Relaxed structures from a DFT study of Zn at the Σ11 (113)[1-10] symmetric tilt grain boundary in fcc Rh

They can include metastable forms and reference structures, such as a clean host or a free molecule. Learned potentials proposed many of the starting structures, and made any amorphous part.

A periodic cell (Rh107Zn), relaxed in r2SCAN:
108
Lattice="11.4019 0 0 0 11.4019 0 0 0 11.4019" pbc="T T T"
Rh 3.809 0 0
Zn 7.6 0 0
Rh 11.392 0 0
Rh 1.9 1.901 0
Rh 5.699 1.901 0
Rh 9.502 1.901 0
Rh 0.003 3.804 0
Rh 3.797 3.805 0
Rh 7.601 3.791 0
Rh 1.9 5.701 0
Rh 5.701 5.701 0
Rh 9.501 5.7 0
Rh 0.003 7.597 0
Rh 3.796 7.597 0
Rh 7.601 7.611 0
Rh 1.899 9.501 0
Rh 5.699 9.5 0
Rh 9.502 9.499 0.001
Rh 1.9 0 1.9
Rh 5.7 0 1.9
Rh 9.502 0 1.901
Rh 3.802 1.9 1.901
Rh 7.6 1.901 1.901
Rh 11.401 1.901 1.901
Rh 1.9 3.802 1.903
Rh 5.7 3.799 1.901
Rh 9.501 3.799 1.901
Rh 0.001 5.7 1.903
Rh 3.8 5.701 1.903
Rh 7.601 5.701 1.9
Rh 1.9 7.6 1.903
Rh 5.7 7.602 1.901
Rh 9.502 7.602 1.901
Rh 3.801 9.501 1.901
Rh 7.601 9.5 1.901
Rh 11.4 9.501 1.901
Rh 0.003 0 3.804
Rh 3.796 0 3.804
Rh 7.601 0 3.791
Rh 1.9 1.902 3.802
Rh 5.7 1.9 3.8
Rh 9.501 1.901 3.8
Rh 3.802 3.8 3.8
Rh 7.6 3.804 3.804
Rh 11.4 3.799 3.8
Rh 1.9 5.701 3.802
Rh 5.698 5.701 3.802
Rh 9.503 5.7 3.802
Rh 3.802 7.602 3.8
Rh 7.601 7.597 3.804
Rh 11.4 7.602 3.8
Rh 1.9 9.499 3.801
Rh 5.7 9.501 3.8
Rh 9.502 9.501 3.799
Rh 1.9 0 5.701
Rh 5.7 -0.001 5.701
Rh 9.501 0 5.701
Rh 0.001 1.903 5.701
Rh 3.8 1.902 5.701
Rh 7.6 1.9 5.701
Rh 1.9 3.802 5.701
Rh 5.698 3.802 5.701
Rh 9.503 3.801 5.701
Rh 0.001 5.7 5.701
Rh 3.799 5.701 5.701
Rh 7.601 5.701 5.701
Rh 1.9 7.6 5.701
Rh 5.698 7.6 5.701
Rh 9.503 7.6 5.701
Rh 0 9.499 5.701
Rh 3.799 9.499 5.701
Rh 7.601 9.501 5.701
Rh 0.003 0 7.598
Rh 3.797 0 7.598
Rh 7.601 0 7.611
Rh 1.9 1.902 7.6
Rh 5.7 1.9 7.603
Rh 9.501 1.9 7.603
Rh 3.801 3.799 7.602
Rh 7.601 3.805 7.598
Rh 11.4 3.799 7.602
Rh 1.9 5.701 7.6
Rh 5.698 5.701 7.6
Rh 9.503 5.7 7.601
Rh 3.802 7.603 7.602
Rh 7.601 7.597 7.598
Rh 11.4 7.602 7.602
Rh 1.899 9.499 7.6
Rh 5.7 9.501 7.603
Rh 9.502 9.501 7.602
Rh 1.9 -0.001 9.502
Rh 5.699 -0.001 9.501
Rh 9.502 0 9.501
Rh 3.801 1.901 9.501
Rh 7.6 1.901 9.501
Rh 11.401 1.9 9.501
Rh 1.9 3.802 9.499
Rh 5.699 3.8 9.501
Rh 9.502 3.799 9.501
Rh 0 5.701 9.499
Rh 3.799 5.701 9.499
Rh 7.601 5.701 9.502
Rh 1.899 7.6 9.499
Rh 5.7 7.602 9.501
Rh 9.502 7.602 9.501
Rh 3.801 9.5 9.501
Rh 7.601 9.501 9.501
Rh 11.4 9.501 9.502

A periodic cell (Rh108Zn), relaxed in r2SCAN:
109
Lattice="11.4019 0 0 0 11.4019 0 0 0 11.4019" pbc="T T T"
Rh 0.009 0.011 0.01
Rh 3.79 0.011 0.008
Rh 0.009 3.79 0.009
Rh 3.789 3.791 0.009
Rh 7.6 7.602 0
Zn 1.899 1.901 1.899
Rh 4.156 1.9 1.898
Rh 7.6 1.901 1.899
Rh 11.043 1.901 1.899
Rh 5.741 3.854 1.899
Rh 9.459 3.854 1.898
Rh 1.898 4.158 1.899
Rh 3.851 5.742 1.898
Rh 7.6 5.711 1.898
Rh 11.348 5.743 1.9
Rh 1.899 7.602 1.899
Rh 5.708 7.601 1.899
Rh 9.491 7.602 1.899
Rh 3.852 9.46 1.898
Rh 7.599 9.493 1.899
Rh 11.349 9.462 1.9
Rh 1.9 11.046 1.899
Rh 5.741 11.35 1.899
Rh 9.459 11.349 1.898
Rh 0.009 0.011 3.788
Rh 3.788 0.012 3.789
Rh 0.009 3.79 3.79
Rh 3.788 3.791 3.788
Rh 7.6 3.814 3.813
Rh 5.709 5.71 3.808
Rh 9.491 5.711 3.809
Rh 3.812 7.602 3.812
Rh 7.6 7.601 3.797
Rh 11.388 7.602 3.812
Rh 5.709 9.492 3.808
Rh 9.491 9.493 3.809
Rh 7.6 11.39 3.813
Rh 5.741 1.901 3.851
Rh 9.459 1.901 3.852
Rh 1.898 5.743 3.851
Rh 1.898 9.461 3.851
Rh 1.898 1.901 4.157
Rh 3.851 1.9 5.741
Rh 7.6 1.901 5.709
Rh 11.348 1.902 5.741
Rh 5.709 3.81 5.708
Rh 9.491 3.811 5.709
Rh 1.899 3.854 5.741
Rh 3.808 5.711 5.709
Rh 7.6 5.706 5.703
Rh 11.39 5.711 5.71
Rh 1.899 7.601 5.709
Rh 5.703 7.601 5.703
Rh 9.496 7.602 5.703
Rh 3.808 9.492 5.709
Rh 7.6 9.498 5.703
Rh 11.391 9.493 5.709
Rh 1.899 11.35 5.74
Rh 5.708 11.394 5.709
Rh 9.491 11.393 5.709
Rh 7.6 0 7.6
Rh 1.899 1.901 7.6
Rh 5.709 1.902 7.599
Rh 9.491 1.9 7.6
Rh 3.812 3.814 7.6
Rh 7.6 3.801 7.6
Rh 11.387 3.814 7.6
Rh 1.899 5.71 7.6
Rh 5.703 5.705 7.6
Rh 9.496 5.705 7.6
Rh -0.001 7.603 7.6
Rh 3.798 7.601 7.6
Rh 7.6 7.602 7.6
Rh 1.899 9.493 7.6
Rh 5.703 9.498 7.599
Rh 9.497 9.498 7.599
Rh 3.813 11.389 7.6
Rh 11.388 11.39 7.6
Rh 3.852 1.9 9.459
Rh 7.6 1.901 9.49
Rh 11.349 1.902 9.459
Rh 5.709 3.811 9.49
Rh 9.491 3.81 9.491
Rh 1.898 3.853 9.459
Rh 3.808 5.711 9.491
Rh 7.6 5.706 9.497
Rh 11.392 5.711 9.49
Rh 1.899 7.602 9.491
Rh 5.704 7.601 9.496
Rh 9.496 7.603 9.497
Rh 3.809 9.492 9.49
Rh 7.6 9.498 9.497
Rh 11.392 9.493 9.491
Rh 1.898 11.35 9.459
Rh 5.709 11.393 9.49
Rh 9.491 11.394 9.491
Rh 1.9 1.9 11.043
Rh 5.74 1.901 11.348
Rh 9.459 1.901 11.349
Rh 1.9 5.743 11.348
Rh 1.9 9.461 11.348
Rh 7.6 3.814 11.387
Rh 5.709 5.711 11.391
Rh 9.491 5.711 11.392
Rh 3.812 7.602 11.388
Rh 11.387 7.602 11.387
Rh 5.709 9.493 11.391
Rh 9.491 9.493 11.392
Rh 7.6 11.389 11.387

A periodic cell (Rh167Zn), relaxed in r2SCAN with the first 21 atoms held:
168
Lattice="9.4061 4.4566 0 0 8.9132 0 0 0 27.7499" pbc="T T T"
Rh 1.344 3.24 0
Rh 4.031 3.24 0
Rh 6.719 3.24 0
Rh 0 7.696 0
Rh 2.687 7.696 0
Rh 5.375 7.696 0
Rh 8.062 7.696 0
Rh 0 1.211 1.266
Rh 1.344 5.667 1.266
Rh 4.031 5.668 1.266
Rh 6.719 5.668 1.266
Rh 2.687 10.124 1.266
Rh 5.375 10.124 1.266
Rh 8.062 10.124 1.266
Rh 0 1.211 26.484
Rh 1.344 5.667 26.484
Rh 4.031 5.668 26.484
Rh 6.719 5.668 26.484
Rh 2.687 10.124 26.484
Rh 5.375 10.124 26.484
Rh 8.062 10.124 26.484
Rh 2.686 3.65 2.326
Rh 5.373 3.651 2.327
Rh 1.342 8.106 2.326
Rh 4.03 8.107 2.326
Rh 6.717 8.107 2.328
Rh 9.404 8.107 2.326
Rh 8.06 12.563 2.326
Rh 1.343 1.629 3.507
Rh -0.001 6.086 3.508
Rh 2.687 6.086 3.508
Rh 5.376 6.087 3.509
Rh 8.061 6.087 3.507
Rh 4.031 10.543 3.507
Rh 6.717 10.544 3.509
Rh 1.342 4.053 4.647
Rh 4.03 4.054 4.646
Rh 6.717 4.054 4.647
Rh 2.686 8.509 4.645
Rh 5.373 8.51 4.646
Rh 8.061 8.511 4.645
Rh 9.405 12.966 4.645
Rh -0.001 2.029 5.789
Rh 2.683 2.029 5.79
Rh 1.341 6.486 5.793
Rh 4.03 6.485 5.792
Rh 6.72 6.487 5.798
Rh 5.369 10.944 5.798
Rh 8.059 10.942 5.792
Rh 2.685 4.462 6.94
Rh 5.375 4.462 6.938
Rh 8.063 4.461 6.935
Rh 1.342 8.919 6.94
Rh 4.027 8.918 6.935
Rh 6.716 8.919 6.938
Rh 9.405 8.918 6.94
Rh 1.343 2.439 8.089
Rh 4.035 2.436 8.077
Rh 2.688 6.893 8.084
Rh 5.374 6.893 8.083
Rh 8.057 6.892 8.077
Rh 6.718 11.349 8.083
Rh 9.404 11.349 8.084
Rh 0.002 0.417 9.229
Rh 1.342 4.874 9.244
Rh 4.03 4.869 9.231
Rh 6.721 4.864 9.234
Rh 2.682 9.33 9.229
Rh 5.37 9.32 9.234
Rh 8.061 9.326 9.231
Rh 0 2.839 10.36
Rh 2.683 2.839 10.36
Rh 5.369 2.839 10.366
Rh 1.342 7.289 10.375
Rh 4.028 7.301 10.365
Rh 6.72 7.295 10.366
Rh 8.061 11.757 10.365
Rh 2.689 5.277 11.549
Rh 5.372 5.274 11.55
Rh 8.072 5.284 11.548
Rh 4.018 9.741 11.548
Rh 6.718 9.731 11.55
Rh 9.401 9.734 11.55
Rh 1.342 0.812 11.551
Rh 4.035 3.249 12.608
Zn 1.341 3.253 12.612
Rh 6.72 3.258 12.607
Rh 2.69 7.714 12.615
Rh 5.368 7.715 12.607
Rh 8.054 7.705 12.607
Rh 9.398 12.171 12.615
Rh 1.339 5.691 13.884
Rh 4.025 5.672 13.867
Rh 6.715 5.68 13.875
Rh 9.394 5.691 13.874
Rh 2.691 10.149 13.873
Rh 5.37 10.137 13.875
Rh 8.06 10.128 13.868
Rh 1.34 3.268 15.13
Rh 4.029 3.257 15.14
Rh 6.717 3.253 15.141
Rh 2.688 7.712 15.143
Rh 5.369 7.71 15.141
Rh 8.057 7.713 15.14
Rh 9.398 12.168 15.143
Rh 1.342 0.826 16.18
Rh 0.002 5.275 16.196
Rh 2.682 5.275 16.196
Rh 5.374 5.275 16.199
Rh 8.062 5.274 16.201
Rh 4.028 9.73 16.201
Rh 6.715 9.731 16.198
Rh 2.686 2.836 17.382
Rh 5.374 2.838 17.379
Rh 1.341 7.294 17.381
Rh 4.03 7.294 17.383
Rh 6.715 7.295 17.379
Rh 9.402 7.293 17.383
Rh 8.058 11.751 17.384
Rh 0 0.411 18.519
Rh 1.341 4.869 18.52
Rh 4.029 4.869 18.52
Rh 6.717 4.869 18.521
Rh 2.683 9.324 18.518
Rh 5.372 9.326 18.521
Rh 8.06 9.326 18.52
Rh 1.342 2.438 19.663
Rh 4.027 2.439 19.66
Rh 2.687 6.895 19.665
Rh 5.375 6.894 19.666
Rh 8.064 6.896 19.66
Rh 6.716 11.351 19.666
Rh 9.404 11.352 19.665
Rh 2.685 4.463 20.812
Rh 5.373 4.462 20.812
Rh 8.06 4.462 20.812
Rh 1.342 8.918 20.811
Rh 4.029 8.919 20.811
Rh 6.717 8.919 20.811
Rh 9.405 8.92 20.812
Rh 2.684 2.029 21.958
Rh 1.341 6.486 21.958
Rh 4.029 6.485 21.959
Rh 6.717 6.486 21.957
Rh 9.403 6.486 21.958
Rh 5.371 10.943 21.957
Rh 8.059 10.941 21.959
Rh 1.342 4.055 23.103
Rh 4.029 4.055 23.103
Rh 6.717 4.055 23.102
Rh 2.686 8.512 23.103
Rh 5.373 8.511 23.102
Rh 8.06 8.511 23.103
Rh 9.404 12.968 23.103
Rh 1.342 1.63 24.242
Rh 2.686 6.086 24.243
Rh 5.373 6.086 24.244
Rh 8.061 6.087 24.242
Rh 4.03 10.543 24.243
Rh 6.718 10.543 24.244
Rh 9.405 10.543 24.243
Rh 2.686 3.649 25.424
Rh 5.373 3.649 25.424
Rh 1.341 8.106 25.424
Rh 4.029 8.106 25.424
Rh 6.716 8.106 25.424
Rh 9.404 8.106 25.424
Rh 8.06 12.562 25.424

A periodic cell (Rh167Zn), relaxed in r2SCAN with the first 21 atoms held:
168
Lattice="9.4061 4.4566 0 0 8.9132 0 0 0 27.7499" pbc="T T T"
Rh 1.344 3.24 0
Rh 4.031 3.24 0
Rh 6.719 3.24 0
Rh 0 7.696 0
Rh 2.687 7.696 0
Rh 5.375 7.696 0
Rh 8.062 7.696 0
Rh 0 1.211 1.266
Rh 1.344 5.667 1.266
Rh 4.031 5.668 1.266
Rh 6.719 5.668 1.266
Rh 2.687 10.124 1.266
Rh 5.375 10.124 1.266
Rh 8.062 10.124 1.266
Rh 0 1.211 26.484
Rh 1.344 5.667 26.484
Rh 4.031 5.668 26.484
Rh 6.719 5.668 26.484
Rh 2.687 10.124 26.484
Rh 5.375 10.124 26.484
Rh 8.062 10.124 26.484
Rh 5.373 3.65 2.324
Rh 2.686 3.65 2.325
Rh 1.341 8.107 2.326
Rh 4.03 8.107 2.326
Rh 6.717 8.107 2.327
Rh 9.405 8.107 2.324
Rh 8.061 12.564 2.327
Rh 1.343 1.63 3.507
Rh 2.687 6.085 3.507
Rh 5.375 6.086 3.507
Rh 8.061 6.087 3.509
Rh 4.03 10.543 3.507
Rh 6.718 10.543 3.508
Rh 9.405 10.542 3.508
Rh 1.342 4.053 4.646
Rh 4.031 4.053 4.646
Rh 6.718 4.054 4.647
Rh 2.686 8.51 4.645
Rh 5.374 8.51 4.646
Rh 8.06 8.511 4.647
Rh 9.405 12.967 4.646
Rh 2.685 2.029 5.791
Rh 1.342 6.485 5.79
Rh 4.028 6.485 5.79
Rh 6.716 6.486 5.793
Rh 9.404 6.487 5.791
Rh 5.372 10.943 5.792
Rh 8.06 10.943 5.793
Rh 2.686 4.461 6.938
Rh 5.374 4.46 6.937
Rh 8.065 4.463 6.943
Rh 1.343 8.918 6.936
Rh 4.029 8.919 6.936
Rh 6.713 8.919 6.943
Rh 9.404 8.917 6.937
Rh 1.342 2.437 8.085
Rh 4.031 2.437 8.085
Rh 0 6.894 8.08
Rh 2.687 6.895 8.084
Rh 5.373 6.894 8.08
Rh 8.06 6.894 8.085
Rh 6.719 11.351 8.085
Rh 1.341 4.869 9.227
Rh 4.031 4.869 9.226
Rh 6.717 4.868 9.228
Rh 9.402 4.87 9.227
Rh 2.686 9.328 9.229
Rh 5.376 9.327 9.227
Rh 8.06 9.324 9.228
Rh 2.685 2.835 10.375
Rh 5.372 2.839 10.372
Rh 1.347 7.297 10.368
Rh 4.024 7.297 10.368
Rh 6.712 7.289 10.374
Rh 9.405 7.296 10.372
Rh 8.065 11.746 10.374
Rh 2.686 5.263 11.54
Rh 5.375 5.279 11.542
Rh 8.066 5.276 11.548
Rh 6.713 9.732 11.548
Rh 9.403 9.736 11.541
Rh 1.341 0.818 11.551
Rh 4.03 9.731 11.55
Rh 1.349 3.264 12.613
Rh 4.02 3.265 12.612
Rh 6.714 3.256 12.61
Rh 0.005 7.719 12.61
Rh 2.685 7.702 12.617
Rh 5.364 7.72 12.61
Rh 8.061 7.712 12.609
Rh 1.327 5.678 13.873
Rh 4.039 5.678 13.873
Rh 6.713 5.682 13.873
Rh 9.386 5.692 13.873
Zn 2.684 10.107 13.874
Rh 5.386 10.149 13.874
Rh 8.06 10.138 13.873
Rh 1.348 3.263 15.137
Rh 4.019 3.263 15.137
Rh 6.713 3.255 15.14
Rh 0.004 7.719 15.139
Rh 2.684 7.701 15.133
Rh 5.364 7.719 15.14
Rh 8.061 7.712 15.14
Rh 1.341 0.818 16.198
Rh 2.686 5.264 16.208
Rh 5.375 5.28 16.206
Rh 8.066 5.277 16.201
Rh 4.031 9.732 16.197
Rh 6.713 9.733 16.2
Rh 9.403 9.737 16.207
Rh 2.685 2.834 17.373
Rh 5.372 2.839 17.376
Rh 1.346 7.296 17.38
Rh 4.024 7.296 17.38
Rh 6.712 7.289 17.375
Rh 9.405 7.296 17.377
Rh 8.065 11.746 17.375
Rh 1.341 4.867 18.523
Rh 4.031 4.867 18.523
Rh 6.717 4.867 18.522
Rh 9.402 4.869 18.523
Rh 2.685 9.326 18.521
Rh 5.376 9.326 18.523
Rh 8.06 9.323 18.521
Rh 1.342 2.437 19.664
Rh 4.031 2.437 19.664
Rh 0 6.894 19.67
Rh 2.686 6.895 19.665
Rh 5.373 6.894 19.67
Rh 8.059 6.895 19.664
Rh 6.719 11.351 19.664
Rh 2.686 4.461 20.812
Rh 5.374 4.46 20.813
Rh 8.064 4.462 20.807
Rh 1.343 8.918 20.814
Rh 4.029 8.918 20.814
Rh 6.713 8.919 20.806
Rh 9.403 8.917 20.812
Rh 2.685 2.028 21.958
Rh 1.342 6.484 21.959
Rh 4.028 6.484 21.959
Rh 6.716 6.486 21.957
Rh 9.404 6.486 21.958
Rh 5.372 10.942 21.958
Rh 8.06 10.942 21.957
Rh 1.342 4.054 23.103
Rh 4.03 4.054 23.103
Rh 6.718 4.055 23.103
Rh 2.686 8.511 23.104
Rh 5.373 8.511 23.103
Rh 8.06 8.512 23.102
Rh 9.404 12.968 23.103
Rh 1.342 1.63 24.243
Rh 2.686 6.085 24.243
Rh 5.374 6.085 24.243
Rh 8.061 6.087 24.242
Rh 4.03 10.543 24.244
Rh 6.718 10.543 24.242
Rh 9.404 10.542 24.243
Rh 2.686 3.649 25.425
Rh 5.372 3.649 25.426
Rh 1.341 8.105 25.424
Rh 4.029 8.106 25.425
Rh 6.717 8.106 25.423
Rh 9.404 8.105 25.426
Rh 8.06 12.563 25.424

A periodic cell (Rh167Zn), relaxed in r2SCAN with the first 21 atoms held:
168
Lattice="9.4061 4.4566 0 0 8.9132 0 0 0 27.7499" pbc="T T T"
Rh 1.344 3.24 0
Rh 4.031 3.24 0
Rh 6.719 3.24 0
Rh 0 7.696 0
Rh 2.687 7.696 0
Rh 5.375 7.696 0
Rh 8.062 7.696 0
Rh 0 1.211 1.266
Rh 1.344 5.667 1.266
Rh 4.031 5.668 1.266
Rh 6.719 5.668 1.266
Rh 2.687 10.124 1.266
Rh 5.375 10.124 1.266
Rh 8.062 10.124 1.266
Rh 0 1.211 26.484
Rh 1.344 5.667 26.484
Rh 4.031 5.668 26.484
Rh 6.719 5.668 26.484
Rh 2.687 10.124 26.484
Rh 5.375 10.124 26.484
Rh 8.062 10.124 26.484
Rh 2.686 3.65 2.326
Rh 5.373 3.65 2.325
Rh 1.342 8.105 2.325
Rh 4.029 8.105 2.325
Rh 6.718 8.106 2.325
Rh 9.405 8.107 2.325
Rh 8.06 12.563 2.326
Rh 1.344 1.629 3.505
Rh 2.687 6.085 3.508
Rh 5.376 6.084 3.508
Rh 8.067 6.085 3.512
Rh 4.03 10.541 3.505
Rh 6.713 10.542 3.512
Rh 9.404 10.54 3.508
Rh 1.343 4.051 4.648
Rh 4.03 4.051 4.648
Rh 6.72 4.052 4.646
Rh 0.001 8.507 4.643
Rh 2.687 8.508 4.647
Rh 5.373 8.507 4.643
Rh 8.06 8.508 4.646
Rh 2.686 2.029 5.79
Rh 1.341 6.481 5.791
Rh 4.031 6.482 5.791
Rh 6.717 6.482 5.791
Rh 9.401 6.482 5.786
Rh 5.377 10.939 5.786
Rh 8.061 10.939 5.791
Rh 2.687 4.462 6.949
Rh 5.377 4.458 6.94
Rh 8.066 4.454 6.944
Rh 1.347 8.92 6.936
Rh 4.027 8.919 6.936
Rh 6.714 8.911 6.944
Rh 9.404 8.915 6.94
Rh 1.341 2.433 8.079
Rh 4.034 2.433 8.079
Rh 0.001 6.897 8.08
Rh 2.688 6.884 8.083
Rh 5.375 6.897 8.08
Rh 8.065 6.893 8.083
Rh 6.717 11.349 8.083
Rh 0.008 0.419 9.231
Rh 1.344 4.865 9.23
Rh 4.03 4.866 9.23
Rh 6.717 4.868 9.23
Rh 2.687 9.317 9.233
Rh 5.365 9.332 9.231
Rh 8.063 9.325 9.23
Zn 2.686 2.83 10.345
Rh 5.377 2.834 10.367
Rh 1.34 7.289 10.367
Rh 4.032 7.289 10.368
Rh 6.71 7.291 10.368
Rh 9.402 7.29 10.367
Rh 8.069 11.747 10.369
Rh 0.008 5.256 11.547
Rh 5.367 5.256 11.547
Rh 8.063 5.268 11.549
Rh 6.718 9.725 11.549
Rh 1.342 0.815 11.551
Rh 2.687 5.267 11.55
Rh 4.033 9.729 11.551
Rh 6.717 3.248 12.611
Rh 1.355 3.253 12.605
Rh 4.019 3.253 12.605
Rh 0 7.702 12.612
Rh 2.686 7.715 12.608
Rh 5.372 7.701 12.612
Rh 8.061 7.705 12.611
Rh 1.344 5.675 13.876
Rh 4.027 5.674 13.876
Rh 6.711 5.684 13.866
Rh 9.4 5.681 13.873
Rh 2.685 10.126 13.86
Rh 5.376 10.138 13.873
Rh 8.065 10.14 13.865
Rh 1.342 3.243 15.141
Rh 4.03 3.243 15.141
Rh 6.716 3.248 15.142
Rh 2.686 7.7 15.139
Rh 5.374 7.706 15.141
Rh 8.061 7.705 15.142
Rh 9.403 12.162 15.142
Rh 1.342 0.81 16.198
Rh 0 5.266 16.2
Rh 2.688 5.268 16.198
Rh 5.375 5.266 16.201
Rh 8.061 5.265 16.198
Rh 4.033 9.723 16.198
Rh 6.72 9.722 16.198
Rh 2.687 2.836 17.371
Rh 5.376 2.829 17.382
Rh 1.343 7.287 17.38
Rh 4.03 7.288 17.38
Rh 6.718 7.286 17.381
Rh 9.403 7.285 17.382
Rh 8.062 11.742 17.381
Rh 0 0.405 18.52
Rh 1.343 4.862 18.52
Rh 4.031 4.862 18.52
Rh 6.718 4.861 18.521
Rh 2.687 9.32 18.518
Rh 5.374 9.319 18.521
Rh 8.062 9.318 18.521
Rh 1.346 2.433 19.662
Rh 4.03 2.433 19.662
Rh 0 6.889 19.666
Rh 2.688 6.889 19.665
Rh 5.375 6.889 19.666
Rh 8.063 6.888 19.667
Rh 6.719 11.345 19.667
Rh 0 4.456 20.811
Rh 2.687 4.457 20.811
Rh 5.374 4.456 20.812
Rh 8.062 4.457 20.812
Rh 1.343 8.914 20.811
Rh 4.03 8.914 20.811
Rh 6.718 8.913 20.812
Rh 2.686 2.025 21.957
Rh 1.342 6.481 21.958
Rh 4.03 6.481 21.958
Rh 6.717 6.481 21.958
Rh 9.404 6.481 21.959
Rh 5.374 10.938 21.959
Rh 8.061 10.938 21.959
Rh 1.343 4.052 23.103
Rh 4.03 4.052 23.103
Rh 6.718 4.051 23.103
Rh -0.001 8.508 23.103
Rh 2.687 8.508 23.102
Rh 5.374 8.508 23.103
Rh 8.062 8.508 23.103
Rh 1.343 1.628 24.243
Rh -0.001 6.084 24.243
Rh 2.687 6.084 24.243
Rh 5.374 6.084 24.243
Rh 8.062 6.084 24.243
Rh 4.03 10.541 24.243
Rh 6.718 10.54 24.243
Rh 2.686 3.648 25.424
Rh 5.373 3.648 25.425
Rh 1.342 8.105 25.424
Rh 4.029 8.105 25.424
Rh 6.717 8.105 25.425
Rh 9.405 8.105 25.424
Rh 8.061 12.561 25.425

A periodic cell (Rh167Zn), relaxed in r2SCAN with the first 21 atoms held:
168
Lattice="9.4061 4.4566 0 0 8.9132 0 0 0 27.7499" pbc="T T T"
Rh 1.344 3.24 0
Rh 4.031 3.24 0
Rh 6.719 3.24 0
Rh 0 7.696 0
Rh 2.687 7.696 0
Rh 5.375 7.696 0
Rh 8.062 7.696 0
Rh 0 1.211 1.266
Rh 1.344 5.667 1.266
Rh 4.031 5.668 1.266
Rh 6.719 5.668 1.266
Rh 2.687 10.124 1.266
Rh 5.375 10.124 1.266
Rh 8.062 10.124 1.266
Rh 0 1.211 26.484
Rh 1.344 5.667 26.484
Rh 4.031 5.668 26.484
Rh 6.719 5.668 26.484
Rh 2.687 10.124 26.484
Rh 5.375 10.124 26.484
Rh 8.062 10.124 26.484
Rh 2.686 3.65 2.326
Rh 5.374 3.651 2.327
Rh 1.342 8.106 2.324
Rh 4.03 8.107 2.325
Rh 6.716 8.107 2.328
Rh 9.404 8.106 2.326
Rh 8.06 12.563 2.325
Rh 1.343 1.629 3.507
Rh -0.001 6.086 3.506
Rh 2.687 6.085 3.506
Rh 5.374 6.086 3.507
Rh 8.062 6.087 3.507
Rh 4.03 10.543 3.507
Rh 6.718 10.543 3.507
Rh 1.343 4.053 4.647
Rh 4.03 4.053 4.646
Rh 0 8.51 4.644
Rh 2.685 8.509 4.644
Rh 8.061 8.509 4.646
Rh 6.722 4.055 4.651
Rh 5.37 8.511 4.651
Rh 2.685 2.028 5.793
Rh 1.342 6.485 5.792
Rh 4.027 6.485 5.788
Rh 6.715 6.486 5.79
Rh 9.404 6.485 5.792
Rh 5.374 10.943 5.79
Rh 8.062 10.942 5.788
Rh 2.688 4.46 6.937
Rh 5.373 4.461 6.936
Rh 8.057 4.461 6.932
Rh 1.342 8.919 6.938
Rh 4.034 8.917 6.932
Rh 6.717 8.918 6.937
Rh 9.403 8.917 6.937
Rh 1.343 2.442 8.092
Rh 4.034 2.436 8.084
Rh 0 6.899 8.081
Rh 2.686 6.899 8.081
Rh 5.372 6.888 8.09
Rh 8.059 6.893 8.084
Rh 6.721 11.345 8.09
Rh -0.001 0.415 9.224
Rh 1.342 4.87 9.229
Rh 4.028 4.874 9.227
Rh 6.72 4.871 9.229
Rh 2.685 9.328 9.224
Rh 5.37 9.327 9.229
Rh 8.062 9.331 9.227
Rh 2.688 2.836 10.366
Rh 5.373 2.839 10.368
Rh 1.342 7.294 10.371
Rh 4.018 7.303 10.371
Rh 6.716 7.295 10.369
Rh 9.402 7.292 10.366
Rh 8.071 11.759 10.372
Zn 1.342 0.826 11.544
Rh 2.689 5.273 11.55
Rh 9.401 9.73 11.549
Rh 5.364 5.274 11.551
Rh 8.061 5.271 11.55
Rh 4.029 9.729 11.551
Rh 6.726 9.73 11.551
Rh 4.021 3.245 12.605
Rh 1.341 3.254 12.603
Rh 6.717 3.256 12.609
Rh 0 7.715 12.61
Rh 2.682 7.715 12.61
Rh 5.371 7.712 12.608
Rh 8.068 7.702 12.605
Rh 1.34 5.681 13.873
Rh 4.022 5.679 13.882
Rh 6.719 5.68 13.875
Rh 9.404 5.686 13.885
Rh 2.682 10.142 13.884
Rh 5.367 10.137 13.875
Rh 8.064 10.135 13.882
Rh 1.34 3.242 15.137
Rh 4.03 3.262 15.136
Rh 6.718 3.255 15.139
Rh 2.682 7.716 15.136
Rh 5.369 7.712 15.139
Rh 8.056 7.717 15.137
Rh 9.405 12.173 15.136
Rh 1.342 0.818 16.202
Rh 0 5.274 16.199
Rh 2.684 5.274 16.199
Rh 5.373 5.273 16.199
Rh 8.059 5.275 16.205
Rh 4.031 9.732 16.205
Rh 6.718 9.73 16.199
Rh 2.686 2.837 17.382
Rh 5.374 2.838 17.38
Rh 1.341 7.291 17.382
Rh 4.027 7.292 17.38
Rh 6.715 7.295 17.379
Rh 9.403 7.293 17.382
Rh 8.062 11.748 17.38
Rh 1.342 4.868 18.521
Rh 4.029 4.869 18.521
Rh 6.719 4.869 18.516
Rh 9.405 4.868 18.523
Rh 2.685 9.325 18.523
Rh 5.37 9.326 18.516
Rh 8.06 9.325 18.521
Rh 1.343 2.438 19.665
Rh 4.03 2.438 19.665
Rh -0.001 6.895 19.667
Rh 2.686 6.895 19.667
Rh 5.374 6.895 19.665
Rh 8.061 6.895 19.666
Rh 6.717 11.352 19.665
Rh 2.687 4.461 20.813
Rh 5.373 4.462 20.811
Rh 8.06 4.462 20.812
Rh 1.342 8.918 20.814
Rh 4.03 8.918 20.812
Rh 6.716 8.919 20.81
Rh 9.403 8.918 20.812
Rh 2.685 2.029 21.958
Rh 1.341 6.484 21.959
Rh 4.029 6.485 21.958
Rh 6.716 6.486 21.958
Rh 9.403 6.485 21.958
Rh 5.372 10.942 21.958
Rh 8.059 10.942 21.958
Rh 1.342 4.054 23.104
Rh 4.029 4.054 23.104
Rh 6.717 4.055 23.102
Rh 2.686 8.511 23.104
Rh 5.373 8.512 23.102
Rh 8.061 8.511 23.104
Rh 9.404 12.968 23.104
Rh 1.342 1.629 24.243
Rh 2.686 6.086 24.243
Rh 5.373 6.087 24.243
Rh 8.061 6.086 24.243
Rh 4.03 10.542 24.243
Rh 6.718 10.543 24.243
Rh 9.405 10.543 24.244
Rh 2.686 3.649 25.424
Rh 5.373 3.649 25.425
Rh 1.341 8.106 25.424
Rh 4.029 8.106 25.425
Rh 6.716 8.106 25.424
Rh 9.404 8.105 25.424
Rh 8.06 12.562 25.424
